Crystal record: KGaPo2 (I4/mcm)

The starting structure is a guess, made by putting other elements into another crystal's structure, with its cell estimated from like compounds, by learned potentials and a fit to DFT's volumes.

Method
Structure relaxed by HSE06 in our DFT code. Also run on that structure: TM (VASP). Relaxed separately: r2SCAN (our DFT code) and r2SCAN+D3(BJ)-ATM (our DFT code).

Computing times, on virtual CPUs of a shared AMD EPYC server
Method | k-points | One run
HSE06 (our DFT code) | 4×4×4 | 78 s on 6 CPUs
HSE06 (VASP) | 2×2×2 | not given
r2SCAN (our DFT code) | 4×4×4 | 68 s on 1 CPU
TM (VASP) | 4×4×4 | not given
r2SCAN+D3(BJ)-ATM (our DFT code) | 4×4×4 | 38 s on 1 CPU
HISS (our DFT code) | 2×2×2 | 1.9 min on 1 CPU
One run is the wall time to compute the 8-atom cell from scratch, at fixed geometry with those k-points, plus any analysis of its bands, orbitals and charges, which differs between methods. Semilocal runs correct the energies, forces and stresses of HSE06 (VASP) and HISS (our DFT code) for a coarse k-mesh, and a single run's time leaves them out.

Spin-orbit coupling splits the 6p bands of Po by 2 eV or more, so the gaps, masses and densities of states of a method without it are rough. TM is Tao and Mo's meta-GGA, which comes from an expansion of the density matrix. TM typically makes a semiconductor's gap 1.0 eV too narrow.

Structure
{"space_group": "I4/mcm (No. 140)", "abc_angstrom": [8.855, 8.855, 7.188], "angles": [90, 90, 90], "sites": [["K", "4a", 0, 0, 0.25], ["Ga", "4b", 0, 0.5, 0.25], ["Po", "8h", 0.3333, 0.1667, 0]]}

Ga has 4 Po at 2.75 Å.

Properties
Property | HSE06 | r2SCAN | TM | r2SCAN+D3(BJ)-ATM
Band gap (eV) | 0.97 | 0.60 | 0.49 | 0.55
Formation energy (eV/atom) | −0.649 | −0.658 | n/a | −0.654
Volume per atom (Å³) | 35.23 | 35.05 | n/a | 34.03
Harmonic-mean electron mass (m_e) | n/a | 0.249 | 0.257 | 0.234
Harmonic-mean hole mass (m_e) | n/a | 0.51 | 0.51 | 0.50

In HSE06 the gap is indirect; the conduction edge is mainly Ga s and Po p. PBEsol in our DFT code disagrees on the band gap, giving 0.13 eV. The machine-learned potential PET-MAD-S 1.6+D3(BJ) has no result, as it shrinks the cell's volume by over 3%, and such a cell with this element isn't given.

Stability
At 0 K, PBEsol in our DFT code finds no imaginary vibration at the zone centre.